Relaxed structures: P21/m HfTe3(001) on Fm-3m Rh(111)

3 cells of HfTe3(001) on 11 of Rh(111), with [1-10] along [2-31]; the film is strained by +0.1% and −1.6% in the plane and +0.6% along its normal. The learned potential PET-MAD placed the film on the substrate, for up to three pairs of terminations. DFT then relaxed up to 6 Å on each side of the interface, with the rest of the substrate held and the rest of the film rigid, and the same atoms of each slab alone.

The interface (12 Hf, 66 Rh and 36 Te atoms), relaxed in r2SCAN+rVV10:
114
Lattice="-1.3416 6.971 0 -9.3909 -2.3237 0 0 0 43.2" pbc="T T F"
Rh -8.047 -1.55 6.532
Rh -9.389 0.774 6.532
Rh -6.706 0.774 6.532
Rh -4.023 0.774 6.532
Rh -1.339 0.774 6.532
Rh -8.047 3.098 6.532
Rh -5.364 3.098 6.532
Rh -2.681 3.098 6.532
Rh -6.706 5.421 6.532
Rh -4.023 5.421 6.532
Rh -1.339 5.421 6.532
Rh -9.39 -0.777 8.671
Rh -6.707 -0.777 8.671
Rh -4.024 -0.777 8.671
Rh -8.049 1.547 8.671
Rh -5.365 1.547 8.671
Rh -2.682 1.547 8.671
Rh -9.39 3.871 8.671
Rh -6.707 3.871 8.671
Rh -4.024 3.871 8.671
Rh -1.341 3.871 8.671
Rh -2.682 6.194 8.671
Rh -9.385 -2.319 10.834
Rh -8.044 0.005 10.834
Rh -5.36 0.005 10.834
Rh -2.677 0.005 10.834
Rh -9.385 2.328 10.834
Rh -6.702 2.328 10.834
Rh -4.019 2.328 10.834
Rh -1.336 2.328 10.834
Rh -8.044 4.652 10.834
Rh -5.36 4.652 10.834
Rh -2.677 4.652 10.834
Rh -8.053 -1.549 13.028
Rh -9.387 0.777 13.015
Rh -6.709 0.771 13.014
Rh -4.026 0.775 13.034
Rh -1.337 0.779 13.013
Rh -8.045 3.099 13.017
Rh -5.365 3.096 13.008
Rh -2.685 3.095 13.034
Rh -6.708 5.42 13.024
Rh -4.021 5.423 13.004
Rh -1.342 5.417 13.03
Rh -9.392 -0.761 15.197
Rh -6.717 -0.779 15.223
Rh -4.02 -0.778 15.184
Rh -8.05 1.548 15.178
Rh -5.375 1.543 15.202
Rh -2.681 1.559 15.209
Rh -9.399 3.872 15.204
Rh -6.702 3.872 15.181
Rh -4.031 3.873 15.195
Rh -1.357 3.859 15.22
Rh -2.687 6.2 15.181
Rh -2.685 0.002 17.305
Rh -9.398 2.341 17.322
Rh -6.694 2.325 17.317
Rh -5.356 4.645 17.322
Rh -10.708 4.651 17.335
Rh -8.017 0.015 17.394
Rh -5.356 -0.011 17.371
Rh -4.023 2.332 17.384
Rh -1.345 2.324 17.416
Rh -8.038 4.64 17.368
Rh -2.693 4.658 17.382
Te -0.664 0.815 19.729
Te -8.901 1.241 19.691
Te -5.273 -0.286 19.924
Te -4.22 2.377 19.944
Te -7.756 3.967 19.86
Te -3.045 5.071 19.905
Hf -7.669 -0.871 21.474
Hf -1.828 2.93 21.497
Hf -5.414 4.537 21.514
Te -2.936 0.259 22.644
Te -6.56 1.823 22.633
Te -10.105 3.364 22.611
Te -9.436 -0.129 23.655
Te -3.612 3.737 23.658
Te -7.224 5.314 23.651
Hf -4.745 1.042 24.821
Hf -8.322 2.591 24.821
Hf -2.509 6.464 24.821
Te -7.094 0.512 26.476
Te -2.403 1.547 26.526
Te -5.981 3.096 26.526
Te -1.281 4.385 26.476
Te -9.558 4.645 26.526
Te -4.858 5.934 26.476
Te -9.449 -0.109 29.897
Te -4.77 0.932 29.947
Te -8.347 2.481 29.947
Te -3.635 3.764 29.897
Te -7.213 5.313 29.897
Te -2.534 6.354 29.947
Hf -7.118 0.4 31.601
Hf -1.304 4.273 31.601
Hf -4.882 5.822 31.601
Te -2.419 1.567 32.762
Te -5.997 3.116 32.762
Te -9.574 4.665 32.762
Te -5.329 -0.375 33.79
Te -8.907 1.174 33.79
Te -3.093 5.047 33.79
Hf -0.632 0.791 34.959
Hf -4.21 2.34 34.959
Hf -7.787 3.889 34.959
Te -7.684 -1.008 36.649
Te -2.977 0.248 36.618
Te -6.555 1.797 36.618
Te -1.871 2.864 36.649
Te -10.132 3.346 36.618
Te -5.448 4.413 36.649

The strained slab of P21/m HfTe3(001) alone (12 Hf and 36 Te atoms), relaxed in r2SCAN+rVV10:
48
Lattice="-1.3416 6.971 0 -9.3909 -2.3237 0 0 0 30.24" pbc="T T F"
Te -5.297 -0.393 6.698
Te -0.584 0.891 6.678
Te -8.874 1.156 6.698
Te -4.162 2.44 6.678
Te -7.739 3.989 6.678
Te -3.061 5.029 6.698
Hf -7.638 -0.919 8.366
Hf -1.825 2.954 8.366
Hf -5.402 4.503 8.366
Te -2.94 0.247 9.512
Te -6.517 1.796 9.512
Te -10.095 3.345 9.512
Te -9.427 -0.143 10.584
Te -3.614 3.73 10.585
Te -7.191 5.279 10.585
Hf -4.729 1.023 11.729
Hf -8.306 2.572 11.729
Hf -2.493 6.445 11.729
Te -7.079 0.494 13.383
Te -2.388 1.528 13.434
Te -5.965 3.077 13.434
Te -1.265 4.366 13.383
Te -9.543 4.626 13.434
Te -4.843 5.915 13.383
Te -9.433 -0.127 16.804
Te -3.619 3.745 16.804
Te -7.197 5.295 16.804
Te -4.754 0.913 16.854
Te -8.332 2.462 16.854
Te -2.518 6.335 16.854
Hf -7.102 0.382 18.508
Hf -1.288 4.254 18.508
Hf -4.866 5.803 18.508
Te -2.404 1.548 19.67
Te -5.981 3.097 19.67
Te -9.559 4.646 19.67
Te -5.314 -0.394 20.698
Te -8.891 1.155 20.698
Te -3.078 5.028 20.698
Hf -0.617 0.772 21.867
Hf -4.194 2.321 21.867
Hf -7.772 3.87 21.867
Te -2.962 0.229 23.526
Te -6.539 1.778 23.526
Te -10.117 3.328 23.526
Te -7.669 -1.027 23.556
Te -1.855 2.846 23.556
Te -5.433 4.395 23.556
